Relaxed point defects in TeSeCd2 (I-42d)

Each is one defect in a periodic cell, named by the atoms that it adds and removes. Nearby atoms may have rearranged, and its site needn't be the most stable one. Unless it was free, the lattice is the bulk crystal's, which may come from another functional.

Cd in place of one Te atom (Cd25Se12Te11, charge -1, atomic moments summing to 0.5 μB), relaxed in r2SCAN:
48
Lattice="3.1731 -9.5192 -6.3337 3.1731 9.5192 -6.3337 9.5192 -3.1731 6.3337" pbc="T T T"
Te 6.238 -2.888 -9.772
Cd 4.746 -4.796 -8.186
Cd 7.934 -1.401 -8.027
Cd 4.749 1.487 -7.958
Cd 13.723 -2.355 -6.916
Se 6.408 -6.142 -6.492
Te 3.213 -3.182 -6.385
Te 9.555 -3.105 -6.418
Se 6.36 0.021 -6.393
Se 12.709 0.01 -6.252
Cd 3.536 9.272 -6.136
Cd 5.045 -7.855 -4.958
Cd 13.798 -4.478 -5.022
Cd 7.889 -4.715 -4.806
Cd 4.933 -1.59 -4.814
Cd 7.748 1.644 -4.793
Cd 4.831 4.874 -4.816
Cd 11.129 -1.465 -4.683
Te 3.21 -0.001 -3.251
Se 6.407 -9.448 -3.184
Te 3.269 -6.397 -3.202
Te 9.555 -6.348 -3.196
Se 6.38 -3.178 -3.211
Se 6.247 3.217 -3.245
Se 12.535 -3.101 -3.079
Te 9.408 0.079 -3.115
Cd 7.902 4.578 -1.682
Cd 8.023 -8.102 -1.589
Cd 4.86 -4.697 -1.618
Cd 1.74 -1.769 -1.582
Cd 4.729 1.729 -1.616
Cd 11.116 1.783 -1.602
Cd 11.036 -4.625 -1.505
Cd 7.871 -1.721 -1.549
Te 6.428 -6.383 0.012
Se 3.335 -3.246 0
Se 9.483 -3.132 0.044
Te 6.3 0.027 0.013
Te 12.672 0.027 -0.025
Se 9.387 3.078 -0.029
Cd 11.067 -7.95 1.601
Cd 8.109 -4.781 1.625
Cd 4.65 -1.588 1.633
Cd 10.925 -1.494 1.635
Cd 8.133 1.43 1.684
Se 9.6 -6.364 3.157
Te 6.406 -3.178 3.204
Se 9.446 -0.144 3.328

Cd in place of one Te atom (Cd25Se12Te11, charge -3, atomic moments summing to 0.5 μB), relaxed in r2SCAN:
48
Lattice="3.1731 -9.5192 -6.3337 3.1731 9.5192 -6.3337 9.5192 -3.1731 6.3337" pbc="T T T"
Se 9.41 0.028 -9.563
Te 6.29 3.25 -9.47
Te 6.418 -3.285 -9.344
Cd 4.788 -5.067 -7.864
Cd 8.052 -1.494 -7.882
Cd 4.723 1.527 -7.87
Se 6.385 0.008 -6.36
Se 12.524 -0.005 -6.412
Te 3.148 3.216 -6.258
Te 9.507 3.169 -6.329
Se 6.461 6.255 -6.276
Se 6.125 -6.627 -6.194
Te 9.537 -3.242 -6.246
Cd 7.666 -4.915 -4.864
Cd 4.882 -1.557 -4.794
Cd 4.103 -8.423 -4.732
Cd 11.263 -1.607 -4.682
Cd 7.789 1.581 -4.714
Cd 4.964 4.751 -4.676
Cd 14.837 -4.3 -4.568
Se 12.64 3.032 -3.354
Te 9.507 -6.345 -3.22
Se 6.366 -3.178 -3.23
Se 12.721 -3.175 -3.102
Te 3.145 -0.102 -3.147
Te 9.535 0.02 -3.103
Se 6.377 3.144 -3.068
Cd 7.837 -8.064 -1.689
Cd 4.813 -4.621 -1.616
Cd 11.085 -4.628 -1.597
Cd 7.889 -1.712 -1.575
Cd 4.644 1.714 -1.557
Cd 8.05 4.686 -1.599
Cd 1.466 -2.036 -1.483
Cd 11.108 1.845 -1.523
Cd 11.408 -10.62 -1.434
Te 12.699 -6.389 -0.046
Se 9.488 -3.179 0.001
Te 6.353 0.06 0.007
Se 9.77 3.499 0.053
Cd 8.169 1.851 1.346
Cd 10.91 -8.033 1.442
Cd 7.998 -4.717 1.635
Cd 4.632 -1.561 1.636
Cd 10.957 -1.625 1.645
Se 9.537 0.221 2.936
Te 6.42 -3.027 3.224
Cd 9.413 -3.302 5.677

One interstitial Cd atom (Cd65Se32Te32, charge +2), relaxed in r2SCAN:
129
Lattice="0 -12.6922 -12.6674 -12.6922 0 -12.6674 12.6922 0 -12.6674" pbc="T T T"
Cd -1.578 -11.21 -33.251
Se -0.017 -12.687 -31.665
Cd -4.897 -11.106 -30.09
Cd 1.474 -11.11 -30.092
Cd -1.444 -7.939 -30.128
Se -0.018 -9.535 -28.525
Cd 1.746 -8.229 -27.078
Cd -1.608 -4.607 -27.113
Cd -7.936 -10.967 -26.922
Cd -1.584 -11.012 -26.934
Cd 4.784 -10.99 -26.934
Cd -4.772 -8.097 -26.945
Se -3.193 -9.556 -25.376
Te 0.043 -6.367 -25.412
Se 3.2 -9.542 -25.329
Se -3.169 -3.175 -25.315
Cd -4.625 -11.142 -23.761
Cd 1.725 -11.14 -23.773
Cd 8.075 -11.071 -23.755
Cd -1.704 -8.109 -23.775
Cd 4.657 -7.934 -23.759
Cd -1.62 -4.767 -23.766
Cd 1.855 -4.763 -23.762
Cd -10.968 -11.079 -23.741
Cd -8.112 -7.937 -23.748
Cd -4.872 -4.762 -23.749
Cd -1.704 -1.418 -23.745
Se -9.497 -12.679 -22.19
Se 3.174 -12.69 -22.176
Te -6.339 -9.512 -22.21
Te 0.044 -9.539 -22.155
Te 6.347 -9.522 -22.168
Se 3.189 -6.37 -22.167
Se -3.165 -6.349 -22.205
Se 9.501 -12.662 -22.147
Te 0.042 -3.163 -22.119
Cd -1.589 -11.264 -20.604
Cd -7.909 -11.226 -20.587
Cd 4.764 -11.248 -20.594
Cd -11.107 -7.796 -20.592
Cd 1.619 -7.811 -20.565
Cd 7.941 -7.792 -20.6
Cd -7.983 -4.898 -20.57
Cd 4.795 -4.902 -20.61
Cd -4.767 -1.423 -20.565
Cd -4.863 -7.886 -20.478
Cd -1.6 -4.916 -20.407
Cd 1.748 -1.304 -20.435
Se -6.336 -12.689 -19.012
Se 0.008 -12.679 -19.022
Se 6.339 -12.686 -19
Te -9.512 -9.515 -19.016
Te -3.138 -9.52 -19.005
Te 3.186 -9.537 -19.006
Te 9.509 -9.52 -19.01
Se 0.032 -6.379 -18.975
Se 6.345 -6.359 -19.018
Se -6.363 -6.315 -18.991
Te 3.182 -3.216 -19.002
Te -3.2 -3.147 -18.976
Cd -11.247 -4.757 -17.464
Cd 7.794 -4.757 -17.467
Cd -4.891 -11.102 -17.427
Cd 1.45 -11.103 -17.424
Cd -7.798 -7.943 -17.415
Cd -1.447 -7.935 -17.377
Cd 4.899 -7.94 -17.432
Cd -4.898 -4.761 -17.38
Cd 1.452 -4.769 -17.376
Cd -7.793 -1.583 -17.416
Cd -1.44 -1.59 -17.387
Cd 4.902 -1.58 -17.436
Te -3.135 -12.686 -15.857
Te 3.181 -12.678 -15.853
Se 6.337 -9.528 -15.851
Te 9.49 -6.379 -15.88
Se 6.337 -3.201 -15.86
Te -3.185 -0.009 -15.85
Se -6.337 -9.521 -15.844
Se 0.011 -9.527 -15.833
Te 3.177 -6.372 -15.843
Te -9.515 -6.311 -15.85
Te -3.171 -6.345 -15.828
Se -6.348 -3.163 -15.833
Se 0.001 -3.18 -15.828
Te 3.183 -0.012 -15.843
Cd 7.842 -1.629 -14.373
Cd -4.755 -8.067 -14.252
Cd 4.717 -4.617 -14.274
Cd -11.074 -1.709 -14.283
Cd 1.586 -1.726 -14.254
Cd -1.585 -10.942 -14.246
Cd 1.58 -8.068 -14.24
Cd -7.899 -4.621 -14.24
Cd -1.584 -4.627 -14.238
Cd -4.752 -1.729 -14.244
Te 0.04 -12.675 -12.702
Se -3.167 -9.509 -12.673
Se 3.17 -9.526 -12.675
Te 6.293 -6.389 -12.73
Te -6.335 -6.348 -12.673
Te 0.002 -6.347 -12.67
Se -9.502 -3.153 -12.688
Se -3.169 -3.174 -12.673
Se 3.164 -3.179 -12.677
Te -6.35 0.001 -12.687
Te -0.001 -0.012 -12.678
Te 6.359 -0.008 -12.647
Cd -1.717 -7.924 -11.087
Cd -4.608 -4.762 -11.091
Cd 1.709 -4.759 -11.089
Cd -8.036 -1.587 -11.086
Cd -1.719 -1.599 -11.087
Cd 4.585 -1.582 -11.103
Te 0.001 -9.512 -9.506
Se -3.17 -6.349 -9.512
Se 3.162 -6.342 -9.507
Te -6.332 -3.176 -9.515
Te 0.002 -3.173 -9.508
Te 6.29 -3.126 -9.451
Se -3.171 -0.009 -9.513
Cd -1.583 -4.898 -7.94
Cd -4.757 -1.453 -7.927
Cd 1.578 -1.448 -7.936
Se -0.001 -6.347 -6.354
Te -3.169 -3.178 -6.36
Te 3.167 -3.149 -6.336
Cd -1.445 -1.586 -4.807
Se 0.027 -3.142 -3.209

Te in place of one Cd atom (Cd63Se32Te33, charge +2), relaxed in r2SCAN:
128
Lattice="0 -12.6922 -12.6674 -12.6922 0 -12.6674 12.6922 0 -12.6674" pbc="T T T"
Te -0.015 -9.592 -34.866
Cd -1.663 -11.401 -33.172
Te -3.115 -9.501 -31.705
Te 3.163 -9.55 -31.635
Cd -4.858 -11.098 -30.127
Cd -1.411 -7.931 -30.066
Cd 1.439 -11.117 -30.023
Te -3.204 -12.681 -28.479
Se -0.002 -9.52 -28.478
Te -3.148 -6.343 -28.519
Cd -7.9 -10.939 -26.983
Cd -1.592 -10.978 -26.901
Cd 4.745 -10.949 -26.931
Cd -4.719 -8.083 -26.939
Cd 1.6 -8.067 -26.908
Cd -1.567 -4.634 -26.918
Te -6.389 -12.653 -25.327
Se -3.173 -9.521 -25.327
Se 3.173 -9.522 -25.334
Se 9.465 -9.51 -25.342
Te -0.005 -6.358 -25.336
Te 6.33 -6.331 -25.312
Se 3.178 -3.175 -25.322
Te -10.879 -11.152 -23.765
Cd 1.718 -11.106 -23.752
Cd 8.007 -11.113 -23.761
Cd -4.612 -4.768 -23.771
Cd 1.737 -4.804 -23.77
Cd -4.609 -11.11 -23.747
Cd -8.001 -7.853 -23.741
Cd -1.727 -7.935 -23.734
Cd 4.614 -7.944 -23.747
Cd -1.806 -1.677 -23.628
Se 3.175 -12.688 -22.175
Te -6.378 -9.546 -22.186
Te 0.001 -9.52 -22.172
Te 6.338 -9.519 -22.162
Se -3.203 -6.363 -22.172
Se 3.174 -6.354 -22.167
Te 0.004 -3.229 -22.163
Te 6.366 -3.181 -22.134
Se 3.167 -0.146 -22
Cd 4.755 -11.254 -20.581
Cd -1.589 -11.238 -20.598
Cd -4.803 -7.814 -20.598
Cd 1.568 -7.791 -20.588
Cd 7.93 -7.805 -20.597
Cd -7.924 -4.877 -20.572
Cd -1.631 -4.922 -20.58
Cd 4.77 -4.929 -20.588
Cd -4.814 -1.493 -20.567
Cd -7.869 -11.229 -20.487
Cd -10.998 -7.764 -20.544
Cd 1.477 -1.598 -20.422
Se 0.002 -12.688 -19.024
Se 6.344 -12.686 -19
Te -3.199 -9.532 -19.026
Te 3.171 -9.51 -19.024
Se -12.671 -6.369 -19.032
Se 6.371 -6.354 -19.009
Se -6.356 -6.349 -19.007
Se -0.006 -6.333 -19.015
Te -3.184 -3.177 -19.002
Te 3.219 -3.213 -18.964
Te 9.541 -3.184 -18.978
Se 6.387 -0.023 -18.965
Se -0.024 -0.031 -18.926
Cd 1.442 -11.094 -17.462
Cd -1.502 -7.905 -17.481
Cd -4.854 -11.116 -17.374
Cd -7.796 -7.928 -17.417
Cd 4.903 -7.949 -17.449
Cd -11.231 -4.761 -17.419
Cd -4.909 -4.76 -17.416
Cd 1.436 -4.767 -17.414
Cd 7.799 -4.766 -17.409
Cd -7.803 -1.575 -17.411
Cd 4.901 -1.578 -17.385
Cd -1.507 -1.618 -17.349
Se -0.021 -9.488 -15.904
Se 6.386 -9.505 -15.879
Te 3.22 -6.313 -15.875
Te 3.162 -12.653 -15.849
Se -6.346 -9.524 -15.847
Te -9.52 -6.346 -15.833
Te -3.183 -6.344 -15.839
Se -12.671 -3.161 -15.821
Se -6.358 -3.166 -15.84
Se -0.006 -3.191 -15.827
Se 6.365 -3.17 -15.831
Te 3.167 -0.017 -15.816
Cd 1.504 -7.944 -14.395
Cd -1.653 -10.829 -14.328
Cd -4.811 -8.027 -14.267
Cd -7.927 -4.626 -14.261
Cd -1.63 -4.6 -14.252
Cd -11.026 -1.745 -14.284
Cd 4.763 -4.593 -14.243
Cd -4.811 -1.705 -14.234
Cd 1.563 -1.732 -14.242
Cd 7.925 -1.717 -14.238
Se 3.196 -9.328 -12.812
Te 0.008 -6.297 -12.683
Te 6.378 -6.338 -12.718
Se -3.205 -3.157 -12.67
Se 3.171 -3.167 -12.672
Se 9.537 -3.167 -12.681
Te -0.001 -0.002 -12.667
Te 6.323 0.001 -12.692
Te 12.608 0.001 -12.673
Cd -1.782 -7.861 -11.212
Cd -4.612 -4.761 -11.072
Cd 1.731 -4.716 -11.068
Cd -8.017 -1.635 -11.091
Cd -1.729 -1.586 -11.096
Cd 4.615 -1.577 -11.083
Se -3.141 -6.367 -9.501
Se 3.183 -6.328 -9.516
Te -0.005 -3.16 -9.501
Te 6.338 -3.189 -9.533
Se -3.174 -0.007 -9.506
Se 9.458 -0.014 -9.505
Cd -1.573 -4.881 -7.915
Cd -4.72 -1.456 -7.897
Cd 1.601 -1.447 -7.924
Te 3.173 -3.167 -6.333
Cd -1.407 -1.584 -4.766
Te -3.121 -0.023 -3.138

One Cd vacancy (Cd63Se32Te32, charge -2), relaxed in r2SCAN:
127
Lattice="0 -12.6922 -12.6674 -12.6922 0 -12.6674 12.6922 0 -12.6674" pbc="T T T"
Cd -1.475 -11.144 -33.369
Se 0.005 -12.69 -31.706
Te -3.15 -9.542 -31.696
Cd -4.887 -11.096 -30.09
Cd 1.454 -11.095 -30.142
Cd -1.459 -7.935 -30.102
Te 3.165 -12.686 -28.516
Se 0 -9.525 -28.516
Te -3.169 -6.35 -28.494
Cd -1.597 -10.97 -26.931
Cd 4.765 -10.977 -26.922
Cd -8.011 -10.865 -26.856
Cd -4.782 -8.063 -26.91
Cd 1.58 -8.064 -26.927
Cd -1.586 -4.607 -26.913
Te -6.394 -12.684 -25.34
Te 6.352 -12.687 -25.323
Se -3.183 -9.527 -25.337
Se 3.174 -9.517 -25.338
Te -6.364 -6.363 -25.307
Te 0.002 -6.342 -25.332
Se -3.17 -3.166 -25.325
Se -9.641 -9.642 -25.245
Te -12.514 -12.527 -25.112
Cd -1.644 -1.497 -23.854
Cd -4.678 -11.109 -23.753
Cd -8.173 -8.03 -23.829
Cd -1.733 -7.931 -23.755
Cd -4.629 -4.757 -23.754
Cd 1.722 -11.106 -23.749
Cd 8.113 -11.1 -23.743
Cd 4.63 -7.922 -23.748
Cd 1.713 -4.716 -23.735
Te -12.5 -9.686 -22.372
Se -9.647 -12.555 -22.262
Se -3.185 -12.689 -22.17
Te -6.39 -9.531 -22.166
Te -0.003 -9.52 -22.165
Te 6.35 -9.518 -22.168
Se -9.535 -6.379 -22.177
Se -3.179 -6.349 -22.165
Se 3.171 -6.339 -22.168
Te -0.01 -3.144 -22.162
Se -3.148 -0.001 -22.17
Te -6.349 -3.177 -22.149
Cd -11.225 -7.89 -20.682
Cd 1.676 -1.38 -20.657
Cd -8.004 -11.353 -20.643
Cd -1.6 -11.245 -20.571
Cd 4.762 -11.235 -20.574
Cd -4.79 -7.82 -20.606
Cd 1.59 -7.792 -20.572
Cd 7.952 -7.798 -20.574
Cd -7.965 -4.933 -20.605
Cd -1.574 -4.88 -20.598
Cd 4.767 -4.877 -20.585
Cd -4.733 -1.429 -20.597
Se -0.002 -12.688 -18.99
Te -9.517 -9.517 -19.049
Te -3.176 -9.509 -18.994
Te 3.163 -9.526 -18.987
Se -12.682 -6.354 -19.007
Se -0.011 -6.353 -18.996
Se -6.353 -6.35 -19.005
Se 6.349 -6.345 -19.002
Te -9.517 -3.182 -19
Te -3.179 -3.177 -18.998
Te 3.161 -3.171 -19.008
Se -6.345 -0.005 -19.001
Se 6.348 0.001 -18.994
Cd -1.427 -1.564 -17.453
Cd -4.887 -11.117 -17.402
Cd 1.448 -11.115 -17.36
Cd -7.821 -7.956 -17.438
Cd -1.43 -7.956 -17.38
Cd 4.892 -7.926 -17.405
Cd -11.258 -4.754 -17.404
Cd -4.909 -4.762 -17.413
Cd 1.45 -4.759 -17.416
Cd 7.801 -4.761 -17.409
Cd -7.822 -1.566 -17.394
Cd 4.893 -1.596 -17.424
Te -3.152 -12.669 -15.798
Se -6.343 -9.514 -15.832
Se 0 -9.526 -15.797
Se 6.345 -9.523 -15.84
Te -9.516 -6.339 -15.832
Te -3.178 -6.346 -15.836
Te 3.161 -6.347 -15.83
Se -12.68 -3.154 -15.811
Se -6.356 -3.172 -15.832
Se -0.01 -3.166 -15.841
Se 6.347 -3.174 -15.827
Te -9.524 -0.004 -15.79
Te -3.174 -0.015 -15.844
Cd 1.592 -1.727 -14.259
Cd -4.732 -8.091 -14.227
Cd 1.67 -8.136 -14.18
Cd -7.965 -4.588 -14.223
Cd -1.573 -4.639 -14.232
Cd 4.765 -4.644 -14.242
Cd -4.791 -1.701 -14.225
Cd 7.945 -1.718 -14.247
Cd -1.48 -11.066 -14.119
Cd -11.22 -1.615 -14.125
Se -3.143 -9.513 -12.655
Te -0.01 -6.377 -12.672
Te -6.349 -6.341 -12.683
Se -3.18 -3.172 -12.672
Se 3.171 -3.179 -12.667
Se -9.533 -3.139 -12.653
Te -0.003 -0.002 -12.67
Cd -4.627 -4.763 -11.074
Cd 1.713 -4.805 -11.096
Cd -1.733 -1.593 -11.076
Cd 4.63 -1.598 -11.079
Cd -1.634 -8.021 -10.961
Cd -8.172 -1.49 -10.993
Se -3.165 -6.351 -9.505
Te -6.362 -3.158 -9.526
Te 0.001 -3.179 -9.503
Se 3.172 -0.003 -9.497
Cd -1.59 -4.904 -7.906
Cd -4.775 -1.462 -7.916
Cd 1.58 -1.458 -7.903
Te -3.168 -3.165 -6.323
Cd -1.452 -1.578 -4.716
